Computed properties of Fr2NbSeI5 (I4mm)

This crystal was derived from Fr2NbSeBr5 (I4mm; itself a constructed crystal) by replacing Br by I.

Method
HSE06: hybrid DFT (our DFT code), gave the structure
r2SCAN: meta-GGA DFT (our DFT code), relaxed for itself
PBEsol+SOC: plane-wave DFT (VASP), at the HSE06 geometry

Computing times, on virtual CPUs of a shared Intel Xeon server
Method | k-points | One run
HSE06 (our DFT code) | 5×5×5 | 2.2 min on 12 CPUs
HSE06 (VASP) | 2×2×2 | not given
r2SCAN (our DFT code) | 5×5×5 | 3.5 min on 1 CPU
PBEsol+SOC (VASP) | 5×5×5 | not given
r2SCAN+D3(BJ)-ATM (our DFT code) | 5×5×5 | 2.9 min on 1 CPU
M11-L (VASP) | 5×5×5 | not given
revM06 (VASP) | 3×3×3 | not given
One run is the wall time to compute the 9-atom cell from scratch, at fixed geometry with those k-points, plus any analysis of its bands, orbitals and charges, which differs between methods. Semilocal runs correct the energies, forces and stresses of HSE06 (VASP) for a coarse k-mesh, and a single run's time leaves them out.

The formation energy's elemental references include the I2 molecule.

Structure
The crystal is tetragonal (I4mm). Its primitive cell in fractional coordinates:
a, b, c = 8.374, 8.374, 8.374 Å; α, β, γ = 120.76°, 120.76°, 88.7°
Se 0.0303 0.0303 0
I 0.4755 0.4755 0
I 0.4856 0.4856 0.4765
I 0.4856 0.0092 0
I 0.0092 0.0092 0.5235
I 0.0092 0.4856 0
Nb 0.2216 0.2216 0
Fr 0.4979 0.9979 0.5
Fr 0.9979 0.4979 0.5

Properties
Property | HSE06 | r2SCAN | PBEsol+SOC
Band gap (eV) | 1.52 | 0.81 | 0.41
Formation energy (eV/atom) | −1.156 | −1.282 | n/a
Volume per atom (Å³) | 45.60 | 44.21 | n/a
Harmonic-mean electron mass (m_e) | n/a | 1.076 | n/a

In HSE06 the gap is indirect; the valence edge is mainly I p; the conduction edge is mainly Nb d. revM06 typically makes a semiconductor's gap 1.3 eV too wide. The hybrid revM06 in the program VASP disagrees on the band gap, giving 3.17 eV. PBEsol in our DFT code disagrees on the harmonic-mean electron mass, giving 0.740 m_e.

Stability
At 0 K, PBEsol in our DFT code finds no imaginary vibration at the zone centre, though the machine-learned potential PET-MAD-S 1.6 finds it unstable, with imaginary vibration at the zone centre (down to 40i cm⁻¹).